Relaxed structures from a DFT study of In on Zr's site in ZrN (Fm-3m)

They can include metastable forms and reference structures, such as a clean host or a free molecule. Learned potentials proposed many of the starting structures, and made any amorphous part.

A periodic cell (InN64Zr63), relaxed in PBEsol:
128
Lattice="0 9.1045 9.1045 9.1045 0 9.1045 9.1045 9.1045 0" pbc="T T T"
N 2.277 2.281 2.279
Zr 4.547 2.292 2.258
N 4.55 4.554 2.273
Zr 6.844 4.557 2.29
N 6.823 6.827 2.279
Zr 6.826 9.106 2.308
N 9.102 9.106 2.286
Zr 11.379 9.106 2.308
Zr 2.289 2.26 4.548
Zr 6.811 6.848 4.548
Zr 11.393 6.848 4.548
Zr 4.55 0.001 4.552
N 4.55 2.275 4.552
Zr 6.811 2.26 4.555
N 2.272 4.554 4.552
Zr 4.55 4.554 4.552
N 6.829 4.554 4.552
Zr 9.102 4.554 4.552
N 4.55 6.832 4.552
N 9.102 6.84 4.553
N 6.836 9.106 4.554
Zr 9.102 9.106 4.59
N 11.369 9.106 4.554
N 9.102 11.372 4.553
Zr 4.554 2.292 6.846
N 6.823 2.281 6.825
Zr 9.102 2.31 6.827
Zr 2.256 4.557 6.813
N 4.55 4.554 6.83
Zr 6.844 4.55 6.813
N 9.102 4.556 6.837
Zr 11.361 4.55 6.813
N 2.277 6.827 6.825
Zr 4.547 6.815 6.846
N 6.818 6.822 6.82
Zr 9.102 6.813 6.842
N 11.386 6.822 6.82
Zr 13.658 6.815 6.846
N 4.551 9.106 6.838
Zr 6.84 9.106 6.81
N 9.102 9.106 6.837
Zr 11.364 9.106 6.81
N 13.654 9.106 6.838
N 6.818 11.39 6.82
Zr 9.102 11.399 6.842
N 11.386 11.39 6.82
N 9.102 13.656 6.837
Zr 9.102 15.902 6.827
In 9.102 0.001 9.104
N 9.102 2.288 9.104
Zr 4.55 4.554 9.104
N 6.836 4.555 9.104
Zr 9.102 4.592 9.104
N 11.368 4.555 9.104
Zr 13.655 4.554 9.104
Zr 2.306 6.829 9.104
N 4.552 6.839 9.104
Zr 6.809 6.844 9.104
N 9.102 6.839 9.104
Zr 11.396 6.844 9.104
N 13.653 6.839 9.104
Zr 15.898 6.829 9.104
N 2.284 9.106 9.104
Zr 4.588 9.106 9.104
N 6.836 9.106 9.104
Zr 9.102 9.106 9.104
N 11.369 9.106 9.104
Zr 13.616 9.106 9.104
N 15.92 9.106 9.104
Zr 2.306 11.383 9.104
N 4.552 11.373 9.104
Zr 6.809 11.368 9.104
N 9.102 11.373 9.104
Zr 11.396 11.368 9.104
N 13.653 11.373 9.104
Zr 15.898 11.383 9.104
Zr 9.102 13.62 9.104
N 6.836 13.657 9.104
N 11.368 13.657 9.104
N 9.102 15.924 9.104
Zr 9.102 2.31 11.381
Zr 6.844 4.55 11.395
N 9.102 4.555 11.371
Zr 11.361 4.55 11.395
Zr 4.547 6.815 11.362
N 6.818 6.822 11.388
Zr 9.102 6.813 11.366
N 11.387 6.822 11.388
Zr 13.658 6.815 11.362
N 4.551 9.106 11.37
Zr 6.84 9.106 11.398
N 9.102 9.106 11.371
Zr 11.364 9.106 11.398
N 13.654 9.106 11.37
N 6.818 11.39 11.388
Zr 9.102 11.399 11.366
N 11.387 11.39 11.388
Zr 13.658 11.397 11.362
N 15.928 11.385 11.383
N 9.102 13.656 11.371
Zr 11.361 13.662 11.395
N 13.655 13.658 11.378
Zr 9.102 15.902 11.381
N 11.382 15.931 11.383
Zr 9.102 9.106 13.618
Zr 9.102 4.554 13.656
Zr 6.811 6.848 13.66
N 9.102 6.84 13.655
Zr 11.393 6.848 13.66
N 6.836 9.106 13.654
N 11.369 9.106 13.654
Zr 13.654 9.106 13.656
N 9.102 11.372 13.655
Zr 11.393 11.364 13.66
N 13.655 11.38 13.656
Zr 15.916 11.364 13.653
N 11.376 13.658 13.656
Zr 13.655 13.658 13.656
N 15.933 13.658 13.656
N 13.655 15.937 13.656
Zr 6.825 9.106 15.9
N 9.102 9.106 15.922
Zr 11.379 9.106 15.9
N 11.382 11.385 15.929
N 13.655 13.658 15.935
Zr 15.949 13.662 15.918
N 15.928 15.931 15.929
Zr 13.651 11.397 15.95
